Relaxed structures from a DFT study of an adlayer of OH on Co/Si-terminated CoSi(100)

They can include metastable forms and reference structures, such as a clean host or a free molecule. Learned potentials proposed many of the starting structures, and made any amorphous part.

A slab (Co48H18O18Si48), relaxed in rev-vdW-DF2 with the first 48 atoms held:
132
Lattice="12.4992 0 0 -3.1248 9.3744 0 0 0 25" pbc="T T F"
Co 0 2.219 6
Co 6.25 2.219 6
Co 3.125 5.344 6
Co 9.374 5.344 6
Co 0 8.469 6
Co 6.25 8.469 6
Si 0.983 0 6.055
Si 7.232 0 6.055
Si 4.107 3.125 6.055
Si 10.357 3.125 6.055
Si 0.983 6.25 6.055
Si 7.232 6.25 6.055
Si 4.687 0.58 6.874
Si 10.937 0.58 6.874
Co 2.468 1.562 6.929
Co 8.718 1.562 6.929
Si 1.562 3.704 6.874
Si 7.812 3.704 6.874
Co -0.657 4.687 6.929
Co 5.593 4.687 6.929
Si -1.562 6.829 6.874
Si 4.687 6.829 6.874
Co 2.468 7.812 6.929
Co 8.718 7.812 6.929
Co 4.687 2.468 8.21
Co 10.937 2.468 8.21
Co 1.562 5.593 8.21
Co 7.812 5.593 8.21
Co -1.562 8.718 8.21
Co 4.687 8.718 8.21
Si 0.58 1.562 8.264
Si 6.829 1.562 8.264
Si 3.704 4.687 8.264
Si 9.954 4.687 8.264
Si 0.58 7.812 8.264
Si 6.829 7.812 8.264
Co 5.344 0 9.139
Co 11.594 0 9.139
Si 3.125 0.983 9.084
Si 9.374 0.983 9.084
Co 2.219 3.125 9.139
Co 8.469 3.125 9.139
Si 0 4.107 9.084
Si 6.25 4.107 9.084
Co -0.906 6.25 9.139
Co 5.344 6.25 9.139
Si 3.125 7.232 9.084
Si 9.374 7.232 9.084
Co 0.015 2.218 10.433
Co 6.242 2.244 10.409
Co 3.136 5.33 10.396
Co 9.359 5.327 10.444
Si 0.987 6.235 10.448
Co 6.273 8.451 10.381
Si 0.987 0.038 10.454
Si 4.097 3.123 10.546
Si 10.365 3.105 10.509
Si 7.241 6.195 10.54
Co 0.007 8.459 10.459
Si 4.113 9.363 10.456
Si 4.67 0.536 11.304
Co 8.809 1.476 11.262
Si 1.593 3.687 11.318
Co -0.605 4.663 11.305
Si 4.699 6.754 11.273
Co 2.522 7.742 11.271
Co 8.747 7.819 11.302
Si 10.939 0.592 11.385
Co 2.46 1.562 11.384
Si 7.8 3.642 11.4
Co 5.579 4.666 11.402
Si -1.579 6.762 11.362
Co 1.586 5.61 12.532
Co -1.731 8.646 12.5
Co 4.733 8.607 12.508
Si 6.899 1.614 12.567
Si 6.87 7.805 12.58
Co 4.683 2.355 12.667
Co 11.047 2.588 12.672
Si 9.985 4.781 12.676
Si 0.602 7.813 12.708
Co 7.734 5.461 12.763
Si 0.599 1.568 12.886
Si 3.748 4.782 12.954
Co 2.486 9.279 13.243
Co 8.657 2.847 13.427
Co 8.482 9.21 13.434
Co 2.286 3.064 13.456
Co -0.828 6.08 13.513
Co 5.426 6.26 13.488
Si 3.207 7.141 13.578
Si 0.209 4.028 13.681
O -0.308 8.854 13.863
Si 8.495 0.592 14.102
Si 3.637 0.947 14.097
O 10.332 2.577 14.506
O 5.405 2.983 14.483
O 8.29 6.285 14.499
Si 6.428 4.39 14.631
O 0.273 0.896 14.687
O 3.294 4.265 14.674
O 10.066 0.215 14.776
H 10.351 1.191 14.995
H 4.58 3.319 14.954
Si 9.858 6.246 14.965
O 4.881 0.285 15.129
H 10.506 3.375 15.064
O 7.839 3.48 15.096
H -0.199 1.625 15.159
O 2.668 1.76 15.201
H 2.857 4.971 15.201
H 7.045 6.829 15.237
H 0.998 6.696 15.347
O 2.716 6.93 15.253
H 1.8 1.308 15.355
O 0.122 3.72 15.36
O 0.018 6.495 15.39
O 6.065 7.107 15.393
H 6.155 8.083 15.404
H 5.518 0.944 15.478
H -2.483 8.459 15.497
O 7.684 0.773 15.629
H 7.584 2.658 15.588
H 2.727 7.785 15.731
H -0.471 7.249 15.799
H -0.295 4.425 15.896
O -2.331 7.59 15.926
O 10.043 4.981 16.064
H 9.176 4.537 16.19
O 5.997 4.714 16.215
H 8.215 0.543 16.412
H 5.688 5.624 16.381

A slab (Co48H18O18Si48), relaxed in rev-vdW-DF2 with the first 48 atoms held:
132
Lattice="12.4992 0 0 -3.1248 9.3744 0 0 0 25" pbc="T T F"
Co 0 2.219 6
Co 6.25 2.219 6
Co 3.125 5.344 6
Co 9.374 5.344 6
Co 0 8.469 6
Co 6.25 8.469 6
Si 0.983 0 6.055
Si 7.232 0 6.055
Si 4.107 3.125 6.055
Si 10.357 3.125 6.055
Si 0.983 6.25 6.055
Si 7.232 6.25 6.055
Si 4.687 0.58 6.874
Si 10.937 0.58 6.874
Co 2.468 1.562 6.929
Co 8.718 1.562 6.929
Si 1.562 3.704 6.874
Si 7.812 3.704 6.874
Co -0.657 4.687 6.929
Co 5.593 4.687 6.929
Si -1.562 6.829 6.874
Si 4.687 6.829 6.874
Co 2.468 7.812 6.929
Co 8.718 7.812 6.929
Co 4.687 2.468 8.21
Co 10.937 2.468 8.21
Co 1.562 5.593 8.21
Co 7.812 5.593 8.21
Co -1.562 8.718 8.21
Co 4.687 8.718 8.21
Si 0.58 1.562 8.264
Si 6.829 1.562 8.264
Si 3.704 4.687 8.264
Si 9.954 4.687 8.264
Si 0.58 7.812 8.264
Si 6.829 7.812 8.264
Co 5.344 0 9.139
Co 11.594 0 9.139
Si 3.125 0.983 9.084
Si 9.374 0.983 9.084
Co 2.219 3.125 9.139
Co 8.469 3.125 9.139
Si 0 4.107 9.084
Si 6.25 4.107 9.084
Co -0.906 6.25 9.139
Co 5.344 6.25 9.139
Si 3.125 7.232 9.084
Si 9.374 7.232 9.084
Co 0.028 2.227 10.418
Co 6.223 2.23 10.407
Co 3.135 5.338 10.407
Co 9.355 5.326 10.4
Co 6.272 8.445 10.395
Si 4.113 9.373 10.446
Si 0.99 0.023 10.548
Si 10.358 3.083 10.496
Si 7.245 6.223 10.512
Si 0.969 6.263 10.469
Co 0.003 8.496 10.455
Si 4.096 3.114 10.558
Si 4.685 0.634 11.302
Co 8.787 1.47 11.256
Si 1.599 3.706 11.266
Co -0.638 4.656 11.327
Co 5.592 4.663 11.331
Si 4.717 6.764 11.265
Co 2.504 7.778 11.285
Co 8.764 7.797 11.317
Si 10.946 0.52 11.388
Co 2.479 1.591 11.435
Si 7.78 3.606 11.38
Si -1.625 6.767 11.399
Co 1.64 5.608 12.521
Co 4.722 8.635 12.502
Si 6.862 1.605 12.604
Co 11.039 2.396 12.607
Si 9.835 4.695 12.601
Si 6.867 7.801 12.636
Co 7.66 5.438 12.658
Si 0.669 8.031 12.688
Co -1.558 8.642 12.657
Co 4.635 2.403 12.801
Si 3.792 4.727 12.788
Si 0.649 1.469 13.036
Si 0.114 3.911 13.334
Co 2.388 9.298 13.278
Co 8.645 2.787 13.421
Co 2.236 3.172 13.42
Co -1.169 5.97 13.496
Co 5.404 6.248 13.456
Si 3.287 7.149 13.501
Co 8.431 9.117 13.638
O 0.621 6.747 13.911
Si 8.475 0.559 14.141
O 5.513 3.277 14.431
Si 3.808 1.065 14.536
O 10.392 2.529 14.457
O -0.572 9.256 14.5
O 8.06 5.832 14.619
O 0.298 0.96 14.81
Si 6.733 4.587 14.769
H 1.12 6.834 14.762
O 10.007 0.224 14.894
H 10.741 3.324 14.929
O -0.334 4.351 14.937
Si 8.831 7.282 14.878
H 1.772 0.177 15.044
H 10.314 1.233 14.998
O 7.961 3.414 15.121
O -2.02 6.796 15.07
H 4.965 3.133 15.241
O 2.901 6.991 15.223
O 5.077 0.066 15.26
H -0.173 1.68 15.277
O 2.078 3.903 15.308
H 0.632 4.29 15.368
H 2.598 4.725 15.405
O 5.522 7.057 15.49
H 2.521 7.865 15.522
H 5.861 0.547 15.631
H 7.575 2.634 15.581
H 6.064 7.871 15.581
O 7.619 0.711 15.663
H 4.559 7.245 15.657
H 2.931 2.717 15.843
H -1.898 6.191 15.831
O 3.565 1.93 15.93
O 6.213 4.735 16.348
H 8.182 0.59 16.448
O 8.392 7.582 16.473
H 6.018 5.656 16.593
H 8.612 8.476 16.78

A slab (Co48H18O18Si48), relaxed in rev-vdW-DF2 with the first 48 atoms held:
132
Lattice="12.4992 0 0 -3.1248 9.3744 0 0 0 25" pbc="T T F"
Co 0 2.219 6
Co 6.25 2.219 6
Co 3.125 5.344 6
Co 9.374 5.344 6
Co 0 8.469 6
Co 6.25 8.469 6
Si 0.983 0 6.055
Si 7.232 0 6.055
Si 4.107 3.125 6.055
Si 10.357 3.125 6.055
Si 0.983 6.25 6.055
Si 7.232 6.25 6.055
Si 4.687 0.58 6.874
Si 10.937 0.58 6.874
Co 2.468 1.562 6.929
Co 8.718 1.562 6.929
Si 1.562 3.704 6.874
Si 7.812 3.704 6.874
Co -0.657 4.687 6.929
Co 5.593 4.687 6.929
Si -1.562 6.829 6.874
Si 4.687 6.829 6.874
Co 2.468 7.812 6.929
Co 8.718 7.812 6.929
Co 4.687 2.468 8.21
Co 10.937 2.468 8.21
Co 1.562 5.593 8.21
Co 7.812 5.593 8.21
Co -1.562 8.718 8.21
Co 4.687 8.718 8.21
Si 0.58 1.562 8.264
Si 6.829 1.562 8.264
Si 3.704 4.687 8.264
Si 9.954 4.687 8.264
Si 0.58 7.812 8.264
Si 6.829 7.812 8.264
Co 5.344 0 9.139
Co 11.594 0 9.139
Si 3.125 0.983 9.084
Si 9.374 0.983 9.084
Co 2.219 3.125 9.139
Co 8.469 3.125 9.139
Si 0 4.107 9.084
Si 6.25 4.107 9.084
Co -0.906 6.25 9.139
Co 5.344 6.25 9.139
Si 3.125 7.232 9.084
Si 9.374 7.232 9.084
Co 0.028 2.231 10.414
Co 6.223 2.231 10.411
Co 3.137 5.34 10.402
Co 9.355 5.328 10.398
Co 6.271 8.448 10.394
Si 4.113 9.373 10.448
Si 0.989 0.021 10.546
Si 10.361 3.086 10.493
Si 7.242 6.223 10.508
Si 0.969 6.263 10.465
Co 0.007 8.493 10.452
Si 4.096 3.114 10.559
Si 4.693 0.629 11.305
Co 8.783 1.476 11.256
Si 1.596 3.697 11.272
Co -0.641 4.66 11.336
Co 5.589 4.666 11.334
Si 4.714 6.768 11.27
Co 2.509 7.776 11.285
Co 8.758 7.796 11.311
Si 10.947 0.52 11.388
Co 2.484 1.574 11.421
Si 7.781 3.6 11.382
Si -1.623 6.771 11.398
Co 1.648 5.606 12.507
Co 4.726 8.644 12.508
Si 6.879 1.59 12.619
Co 11.047 2.393 12.593
Si 9.844 4.694 12.596
Co 7.673 5.434 12.645
Si 6.869 7.809 12.638
Si 0.663 8.039 12.68
Co -1.56 8.642 12.653
Co 4.653 2.401 12.796
Si 3.789 4.734 12.79
Si 0.654 1.478 13.042
Co 2.397 9.281 13.287
Co 8.65 2.795 13.439
Co 2.25 3.157 13.397
Si 0.135 3.937 13.359
Co -1.183 5.981 13.524
Co 5.404 6.273 13.466
Si 3.293 7.142 13.531
Co 8.435 9.127 13.635
O 0.609 6.765 13.87
Si 8.491 0.539 14.175
O 10.407 2.571 14.433
Si 3.808 1.085 14.527
O 5.511 3.319 14.462
O -0.566 9.271 14.508
O 8.117 5.816 14.598
Si 6.753 4.587 14.683
H 1.211 6.823 14.684
O 0.295 0.972 14.817
H 10.822 3.397 14.837
O -0.446 4.471 14.823
Si 8.855 7.286 14.842
O 10.04 0.264 14.892
H 10.325 1.283 14.97
H 1.778 0.177 15.055
O -2.007 6.835 15.121
O 5.073 0.081 15.238
O 7.965 3.433 15.162
O 2.746 6.805 15.187
H -0.216 1.677 15.265
H 5.005 3.111 15.286
O 5.477 7.187 15.449
O 2.076 4.055 15.529
H 1.089 4.269 15.522
H 2.517 4.939 15.535
H 5.883 0.543 15.58
H 7.598 2.637 15.611
H 6.375 7.558 15.625
O 7.629 0.743 15.675
H 2.68 7.639 15.7
H -1.893 6.168 15.83
H 2.949 2.688 15.944
O 3.599 1.943 15.953
H 5.497 6.348 16.001
O 6.193 4.907 16.293
H 8.025 0.222 16.397
O 8.277 7.552 16.421
H 8.363 8.475 16.712
H 6.933 5.163 16.873

A slab (Co48H18O18Si48), relaxed in rev-vdW-DF2 with the first 48 atoms held:
132
Lattice="12.4992 0 0 -3.1248 9.3744 0 0 0 25" pbc="T T F"
Co 0 2.219 6
Co 6.25 2.219 6
Co 3.125 5.344 6
Co 9.374 5.344 6
Co 0 8.469 6
Co 6.25 8.469 6
Si 0.983 0 6.055
Si 7.232 0 6.055
Si 4.107 3.125 6.055
Si 10.357 3.125 6.055
Si 0.983 6.25 6.055
Si 7.232 6.25 6.055
Si 4.687 0.58 6.874
Si 10.937 0.58 6.874
Co 2.468 1.562 6.929
Co 8.718 1.562 6.929
Si 1.562 3.704 6.874
Si 7.812 3.704 6.874
Co -0.657 4.687 6.929
Co 5.593 4.687 6.929
Si -1.562 6.829 6.874
Si 4.687 6.829 6.874
Co 2.468 7.812 6.929
Co 8.718 7.812 6.929
Co 4.687 2.468 8.21
Co 10.937 2.468 8.21
Co 1.562 5.593 8.21
Co 7.812 5.593 8.21
Co -1.562 8.718 8.21
Co 4.687 8.718 8.21
Si 0.58 1.562 8.264
Si 6.829 1.562 8.264
Si 3.704 4.687 8.264
Si 9.954 4.687 8.264
Si 0.58 7.812 8.264
Si 6.829 7.812 8.264
Co 5.344 0 9.139
Co 11.594 0 9.139
Si 3.125 0.983 9.084
Si 9.374 0.983 9.084
Co 2.219 3.125 9.139
Co 8.469 3.125 9.139
Si 0 4.107 9.084
Si 6.25 4.107 9.084
Co -0.906 6.25 9.139
Co 5.344 6.25 9.139
Si 3.125 7.232 9.084
Si 9.374 7.232 9.084
Co 0.006 2.228 10.405
Co 6.25 2.238 10.41
Co 3.145 5.342 10.405
Co 9.364 5.308 10.391
Co 6.247 8.467 10.379
Si 0.976 0.025 10.49
Si 7.219 0.003 10.495
Si 4.107 3.114 10.538
Si 10.36 3.076 10.546
Si 7.246 6.221 10.485
Si 0.984 6.28 10.493
Co 0.017 8.494 10.462
Co 8.715 7.787 11.238
Co 8.8 1.484 11.288
Si 1.582 3.679 11.32
Co -0.583 4.625 11.279
Co 5.647 4.691 11.337
Si -1.595 6.756 11.296
Si 4.696 6.792 11.273
Co 2.498 7.79 11.311
Si 4.669 0.57 11.364
Si 10.948 0.581 11.388
Co 2.441 1.57 11.413
Si 7.804 3.647 11.391
Co 1.71 5.615 12.545
Co -1.679 8.564 12.541
Si 6.879 1.634 12.628
Co 4.741 2.419 12.636
Si 9.949 4.745 12.625
Co 7.779 5.55 12.644
Si 6.862 7.834 12.574
Co 4.711 8.623 12.578
Co 11.155 2.519 12.718
Si 3.803 4.772 12.699
Si 0.766 1.42 13.009
Si 0.474 8.313 13.027
Co -0.945 6.047 13.344
Co 8.642 2.93 13.412
Co 8.473 9.231 13.443
Co 2.419 9.302 13.425
Co 2.334 3.226 13.508
Co 5.484 6.178 13.498
Si 0.146 4.063 13.557
Si 3.301 7.185 13.673
O 0.794 6.782 13.782
Si 8.557 0.674 14.103
O 8.519 6.323 14.316
Si 9.816 7.345 14.262
O 10.36 2.688 14.544
O 5.064 2.941 14.58
O 10.155 0.338 14.672
O 1.413 1.64 14.663
Si 6.039 4.331 14.763
H 10.45 1.33 14.905
O 7.587 3.601 14.945
H 4.177 3.159 15.049
H 10.777 3.37 15.111
H 7.3 6.771 15.098
H 0.851 2.246 15.214
O 2.72 3.873 15.249
O 0.062 3.956 15.287
O -1.526 6.536 15.317
O 3.239 6.673 15.291
H 0.869 7.063 15.288
O 9.319 8.601 15.334
H 2.981 4.818 15.363
O 6.328 7.043 15.351
H 6.39 8.022 15.373
H -2.479 9.274 15.464
Si 1.555 9.32 15.538
H 2.844 1.271 15.597
H 7.548 2.83 15.567
H 0.99 4.109 15.634
O 7.996 0.984 15.733
H -1.903 5.785 15.812
H 3.212 7.392 15.971
O 0.775 7.707 16.086
O 3.541 0.92 16.195
H -0.198 7.717 16.235
O 5.662 4.684 16.336
H 6.694 0.257 16.412
H 8.718 0.893 16.383
H 5.695 5.642 16.519
O 2.761 9.111 16.659

A slab (Co48H18O18Si48), relaxed in rev-vdW-DF2 with the first 48 atoms held:
132
Lattice="12.4992 0 0 -3.1248 9.3744 0 0 0 25" pbc="T T F"
Co 0 2.219 6
Co 6.25 2.219 6
Co 3.125 5.344 6
Co 9.374 5.344 6
Co 0 8.469 6
Co 6.25 8.469 6
Si 0.983 0 6.055
Si 7.232 0 6.055
Si 4.107 3.125 6.055
Si 10.357 3.125 6.055
Si 0.983 6.25 6.055
Si 7.232 6.25 6.055
Si 4.687 0.58 6.874
Si 10.937 0.58 6.874
Co 2.468 1.562 6.929
Co 8.718 1.562 6.929
Si 1.562 3.704 6.874
Si 7.812 3.704 6.874
Co -0.657 4.687 6.929
Co 5.593 4.687 6.929
Si -1.562 6.829 6.874
Si 4.687 6.829 6.874
Co 2.468 7.812 6.929
Co 8.718 7.812 6.929
Co 4.687 2.468 8.21
Co 10.937 2.468 8.21
Co 1.562 5.593 8.21
Co 7.812 5.593 8.21
Co -1.562 8.718 8.21
Co 4.687 8.718 8.21
Si 0.58 1.562 8.264
Si 6.829 1.562 8.264
Si 3.704 4.687 8.264
Si 9.954 4.687 8.264
Si 0.58 7.812 8.264
Si 6.829 7.812 8.264
Co 5.344 0 9.139
Co 11.594 0 9.139
Si 3.125 0.983 9.084
Si 9.374 0.983 9.084
Co 2.219 3.125 9.139
Co 8.469 3.125 9.139
Si 0 4.107 9.084
Si 6.25 4.107 9.084
Co -0.906 6.25 9.139
Co 5.344 6.25 9.139
Si 3.125 7.232 9.084
Si 9.374 7.232 9.084
Co 0 2.23 10.415
Co 6.253 2.24 10.392
Co 3.14 5.347 10.395
Co 9.364 5.33 10.405
Co 6.278 8.456 10.397
Si 0.981 0.019 10.48
Si 4.103 3.134 10.489
Si 10.351 3.104 10.512
Si 7.249 6.235 10.514
Si 0.973 6.26 10.508
Co 0.003 8.438 10.516
Si 4.123 9.356 10.476
Si 1.597 3.696 11.242
Si 4.705 0.582 11.26
Co 2.466 1.517 11.322
Co 8.787 1.485 11.28
Co -0.617 4.649 11.344
Co 5.605 4.673 11.349
Si 4.721 6.75 11.274
Co 2.53 7.758 11.328
Co 8.756 7.832 11.298
Si 10.936 0.575 11.393
Si 7.792 3.657 11.386
Si -1.608 6.756 11.4
Co 4.77 8.579 12.548
Si 6.872 1.66 12.568
Co 4.655 2.399 12.561
Si 9.849 4.727 12.643
Co 1.691 5.577 12.554
Si 6.898 7.815 12.636
Co -1.714 8.67 12.582
Co 11.008 2.486 12.651
Co 7.703 5.526 12.673
Si 3.772 4.728 12.82
Si 0.573 8.257 12.818
Si 0.617 1.52 12.988
Co 2.292 3.068 13.249
Co 2.471 9.327 13.252
Si 0.22 3.945 13.412
Co 8.548 2.885 13.459
Co -1.106 5.972 13.482
Co 5.419 6.106 13.553
Si 3.341 7.141 13.568
Co 8.428 9.277 13.591
O 0.657 6.837 13.839
O -0.415 9.192 14.131
Si 8.419 0.616 14.153
Si 3.892 1.506 14.465
O 10.286 2.647 14.534
O 8.246 6.149 14.477
O 5.089 2.755 14.582
H 1.257 6.903 14.656
O 0.306 1.101 14.799
Si 5.864 4.211 14.812
Si 9.105 7.513 14.762
O 9.983 0.305 14.892
H -0.668 8.615 14.896
H 10.252 1.316 15.037
H 10.671 3.434 14.987
O 7.479 3.58 15.009
O -0.293 4.368 15.001
O -1.765 6.973 15.068
O 4.917 0.328 15.227
H -0.266 1.809 15.166
H 6.975 6.594 15.239
O 2.77 6.99 15.239
O 5.995 6.894 15.419
H 6.047 7.871 15.392
H 1.894 1.621 15.496
H 5.739 0.732 15.605
O 2.761 2.099 15.557
H 7.425 2.805 15.616
H 0.511 4.534 15.622
O 7.573 0.774 15.68
H 2.687 7.87 15.662
H -1.72 6.411 15.87
H 2.375 5.39 16.191
H 2.358 3.832 16.328
O 5.409 4.496 16.387
O 8.81 7.918 16.37
H 8.114 0.562 16.462
O 1.827 4.64 16.516
H 8.208 8.672 16.475
H 5.465 5.438 16.631

A slab (Co48H18O18Si48), relaxed in rev-vdW-DF2 with the first 48 atoms held:
132
Lattice="12.4992 0 0 -3.1248 9.3744 0 0 0 25" pbc="T T F"
Co 0 2.219 6
Co 6.25 2.219 6
Co 3.125 5.344 6
Co 9.374 5.344 6
Co 0 8.469 6
Co 6.25 8.469 6
Si 0.983 0 6.055
Si 7.232 0 6.055
Si 4.107 3.125 6.055
Si 10.357 3.125 6.055
Si 0.983 6.25 6.055
Si 7.232 6.25 6.055
Si 4.687 0.58 6.874
Si 10.937 0.58 6.874
Co 2.468 1.562 6.929
Co 8.718 1.562 6.929
Si 1.562 3.704 6.874
Si 7.812 3.704 6.874
Co -0.657 4.687 6.929
Co 5.593 4.687 6.929
Si -1.562 6.829 6.874
Si 4.687 6.829 6.874
Co 2.468 7.812 6.929
Co 8.718 7.812 6.929
Co 4.687 2.468 8.21
Co 10.937 2.468 8.21
Co 1.562 5.593 8.21
Co 7.812 5.593 8.21
Co -1.562 8.718 8.21
Co 4.687 8.718 8.21
Si 0.58 1.562 8.264
Si 6.829 1.562 8.264
Si 3.704 4.687 8.264
Si 9.954 4.687 8.264
Si 0.58 7.812 8.264
Si 6.829 7.812 8.264
Co 5.344 0 9.139
Co 11.594 0 9.139
Si 3.125 0.983 9.084
Si 9.374 0.983 9.084
Co 2.219 3.125 9.139
Co 8.469 3.125 9.139
Si 0 4.107 9.084
Si 6.25 4.107 9.084
Co -0.906 6.25 9.139
Co 5.344 6.25 9.139
Si 3.125 7.232 9.084
Si 9.374 7.232 9.084
Si 7.234 0.007 10.441
Co 0.009 2.214 10.433
Co 6.215 2.231 10.385
Co 3.144 5.328 10.414
Co 9.369 5.327 10.393
Co 6.276 8.468 10.386
Si 10.361 3.081 10.504
Si 0.981 6.223 10.467
Si 7.255 6.236 10.489
Co -0.021 8.498 10.451
Si 0.97 0.031 10.589
Si 4.079 3.12 10.559
Si 4.658 0.604 11.271
Co 8.779 1.492 11.258
Co -0.599 4.626 11.295
Co 5.622 4.676 11.336
Si -1.596 6.782 11.331
Si 4.726 6.771 11.253
Co 2.508 7.747 11.283
Co 8.765 7.809 11.301
Si 10.929 0.562 11.432
Si 7.776 3.636 11.364
Si 1.577 3.651 11.351
Co 2.382 1.556 11.624
Co 1.66 5.56 12.535
Co 4.718 8.642 12.484
Si 6.848 1.63 12.568
Si 9.902 4.722 12.597
Co 7.735 5.509 12.619
Si 6.856 7.841 12.586
Si 0.663 7.902 12.635
Co 4.646 2.388 12.699
Co 11.003 2.493 12.677
Si 3.813 4.777 12.765
Co -1.654 8.569 12.763
Si 0.569 1.504 13.145
Co 2.372 9.275 13.236
Co 8.577 2.899 13.409
Co -1.027 6.008 13.375
Si 0.066 4.004 13.546
Co 5.476 6.227 13.505
Co 2.3 3.326 13.649
Si 3.39 7.187 13.554
Co 8.282 9.254 13.617
O 0.727 6.749 13.976
Si 8.435 0.642 14.135
Si 3.687 0.831 14.164
O 8.438 6.161 14.316
Si 9.623 7.288 14.307
O 10.242 2.733 14.491
O -0.677 9.027 14.514
O 5.216 2.984 14.605
Si 6.145 4.418 14.746
H 1.396 6.84 14.734
O 9.911 0.246 14.786
H 10.28 1.816 14.888
O 0.459 1.36 14.962
O 7.653 3.624 14.994
O 2.927 2.004 15.13
H -0.46 8.249 15.074
H 4.421 3.057 15.187
H 7.18 6.761 15.177
O 2.886 7.038 15.244
O 4.903 0.187 15.274
H 0.09 2.215 15.313
H -1.181 3.658 15.32
O -0.215 3.946 15.288
O -1.585 6.559 15.252
O 6.234 7.1 15.339
H 6.384 8.094 15.269
H 2.027 1.673 15.426
O 2.351 4.395 15.503
O 8.994 8.328 15.487
H 5.632 0.786 15.56
O 7.553 0.863 15.623
H 7.519 2.833 15.572
H 2.647 5.338 15.554
H 2.684 7.926 15.627
H -3.021 9.175 15.647
H 1.413 4.372 15.816
H -1.864 5.832 15.838
O 5.715 4.742 16.324
H 8.071 0.571 16.395
H 5.677 5.701 16.505

A slab (Co48H18O18Si48), relaxed in rev-vdW-DF2 with the first 48 atoms held:
132
Lattice="12.4992 0 0 -3.1248 9.3744 0 0 0 25" pbc="T T F"
Co 0 2.219 6
Co 6.25 2.219 6
Co 3.125 5.344 6
Co 9.374 5.344 6
Co 0 8.469 6
Co 6.25 8.469 6
Si 0.983 0 6.055
Si 7.232 0 6.055
Si 4.107 3.125 6.055
Si 10.357 3.125 6.055
Si 0.983 6.25 6.055
Si 7.232 6.25 6.055
Si 4.687 0.58 6.874
Si 10.937 0.58 6.874
Co 2.468 1.562 6.929
Co 8.718 1.562 6.929
Si 1.562 3.704 6.874
Si 7.812 3.704 6.874
Co -0.657 4.687 6.929
Co 5.593 4.687 6.929
Si -1.562 6.829 6.874
Si 4.687 6.829 6.874
Co 2.468 7.812 6.929
Co 8.718 7.812 6.929
Co 4.687 2.468 8.21
Co 10.937 2.468 8.21
Co 1.562 5.593 8.21
Co 7.812 5.593 8.21
Co -1.562 8.718 8.21
Co 4.687 8.718 8.21
Si 0.58 1.562 8.264
Si 6.829 1.562 8.264
Si 3.704 4.687 8.264
Si 9.954 4.687 8.264
Si 0.58 7.812 8.264
Si 6.829 7.812 8.264
Co 5.344 0 9.139
Co 11.594 0 9.139
Si 3.125 0.983 9.084
Si 9.374 0.983 9.084
Co 2.219 3.125 9.139
Co 8.469 3.125 9.139
Si 0 4.107 9.084
Si 6.25 4.107 9.084
Co -0.906 6.25 9.139
Co 5.344 6.25 9.139
Si 3.125 7.232 9.084
Si 9.374 7.232 9.084
Si 7.254 0.004 10.439
Co 0.013 2.209 10.437
Co 6.238 2.223 10.378
Co 3.141 5.341 10.395
Co 9.348 5.329 10.393
Co -0.035 8.491 10.441
Co 6.284 8.479 10.412
Si 4.088 3.121 10.515
Si 10.372 3.08 10.49
Si 0.98 6.233 10.457
Si 7.239 6.243 10.539
Si 0.947 0.007 10.591
Si 4.663 0.598 11.235
Co 8.793 1.523 11.282
Si 1.576 3.646 11.327
Si 7.791 3.643 11.338
Co -0.603 4.633 11.289
Co 5.627 4.661 11.311
Si -1.617 6.776 11.32
Si 4.747 6.79 11.275
Co 2.522 7.761 11.282
Co 8.693 7.804 11.388
Si 10.921 0.564 11.457
Co 2.386 1.542 11.61
Si 6.844 1.624 12.545
Co 1.646 5.548 12.514
Co 4.721 8.686 12.517
Co 4.646 2.38 12.622
Si 9.899 4.686 12.568
Si 3.759 4.771 12.63
Si 0.658 7.929 12.602
Co 11.04 2.524 12.666
Co 7.718 5.423 12.717
Si 6.839 7.861 12.823
Co -1.641 8.541 12.751
Si 0.61 1.558 13.045
Co 2.35 9.299 13.215
Co -1.047 5.984 13.378
Co 8.473 2.941 13.476
Co 5.306 6.21 13.506
Si 0.104 4.035 13.577
Si 3.33 7.25 13.559
Co 2.346 3.339 13.661
Co 8.397 9.366 13.65
O 0.707 6.74 13.904
Si 8.419 0.726 14.138
Si 3.634 0.851 14.086
Si 6.402 4.278 14.305
Si 9.757 7.261 14.323
O 10.24 2.835 14.493
O 5.303 2.949 14.459
O 8.562 6.07 14.467
O -0.691 9.027 14.518
O 6.567 7.368 14.594
H 1.355 6.838 14.694
O 9.979 0.514 14.867
O 0.379 1.331 14.855
H 7.742 6.557 14.858
H 10.236 1.516 15.029
H 4.501 3.193 14.983
H 10.515 3.63 14.99
O 2.915 1.993 15.116
H -0.402 8.258 15.057
O 4.878 0.226 15.213
H -0.009 2.174 15.223
O 7.669 3.595 15.246
O 2.769 7.112 15.232
H 6.348 8.1 15.202
O -0.012 3.949 15.328
O 2.694 4.359 15.282
H 2.616 5.332 15.257
O -1.478 6.549 15.309
H 2.039 1.664 15.44
O 5.476 5.245 15.414
H 5.583 0.841 15.517
O 9.05 8.293 15.472
O 7.542 0.83 15.65
H 2.526 8.016 15.563
H 7.416 2.759 15.709
H 0.913 4.123 15.664
H 4.574 4.919 15.659
H -2.948 9.122 15.657
H -1.719 5.847 15.94
H 8.058 0.536 16.421
